Relaxed crystal structures

BaIrO5 (P-1), relaxed in r2SCAN:
{"group": "P-1", "cell": {"a": 4.829, "b": 5.958, "c": 6.913, "alpha": 78.86, "beta": 83.51, "gamma": 89.91}, "sites": [["Ba", "2i", 0.1154, 0.2105, 0.1823], ["Ir", "2i", 0.4539, 0.6832, 0.3132], ["O", "2i", 0.1787, 0.7108, 0.1503], ["O", "2i", 0.2614, 0.8355, 0.4815], ["O", "2i", 0.2837, 0.396, 0.4865], ["O", "2i", 0.343, 0.0675, 0.8244], ["O", "2i", 0.3587, 0.5126, 0.8224]]}

Ba3SrZn2Ir2O12 (Pn-3m), relaxed in r2SCAN:
{"group": "Pn-3m", "origin": 2, "cell": {"a": 8.051}, "sites": [["Sr", "2a", 0.25, 0.25, 0.25], ["Ba", "6d", 0.25, 0.75, 0.75], ["Ir", "4b", 0, 0, 0], ["Zn", "4c", 0.5, 0.5, 0.5], ["O", "24k", 0.0023, 0.0023, 0.2405]]}

Ba3MnIr3O14 (Cm), relaxed in r2SCAN:
{"group": "Cm", "cell": {"a": 12.595, "b": 7.411, "c": 7.313, "beta": 124.21}, "sites": [["Ba", "2a", 0, 0, 0], ["Ba", "4b", 0.2381, 0.2342, 0.5291], ["Mn", "2a", 0.5036, 0, 0.0411], ["Ir", "2a", 0.5045, 0, 0.546], ["Ir", "4b", 0.2595, 0.2515, 0.0505], ["O", "2a", 0.0723, 0, 0.4161], ["O", "2a", 0.198, 0, 0.9827], ["O", "2a", 0.4407, 0, 0.7341], ["O", "2a", 0.5653, 0, 0.3522], ["O", "2a", 0.8199, 0, 0.0999], ["O", "2a", 0.8501, 0, 0.597], ["O", "4b", 0.1297, 0.3143, 0.1043], ["O", "4b", 0.1297, 0.3152, 0.7344], ["O", "4b", 0.3803, 0.1864, 0.3593], ["O", "4b", 0.3827, 0.1876, 0.9808]]}

Ba3Sc2Ir2O12 (Pn-3m), relaxed in r2SCAN:
{"group": "Pn-3m", "origin": 2, "cell": {"a": 8.074}, "sites": [["Ba", "6d", 0.25, 0.75, 0.75], ["Ir", "4b", 0, 0, 0], ["Sc", "4c", 0.5, 0.5, 0.5], ["O", "24k", 0.9954, 0.9954, 0.2394]]}

Ba3Al2Ir2O12 (Pn-3m), relaxed in r2SCAN:
{"group": "Pn-3m", "origin": 2, "cell": {"a": 7.799}, "sites": [["Ba", "6d", 0.25, 0.75, 0.75], ["Ir", "4b", 0, 0, 0], ["Al", "4c", 0.5, 0.5, 0.5], ["O", "24k", 0.9972, 0.9972, 0.2501]]}

Ba3Y2Ir2O12 (Pn-3m), relaxed in r2SCAN:
{"group": "Pn-3m", "origin": 2, "cell": {"a": 8.302}, "sites": [["Ba", "6d", 0.25, 0.75, 0.75], ["Ir", "4b", 0, 0, 0], ["Y", "4c", 0.5, 0.5, 0.5], ["O", "24k", 0.9939, 0.9939, 0.2321]]}
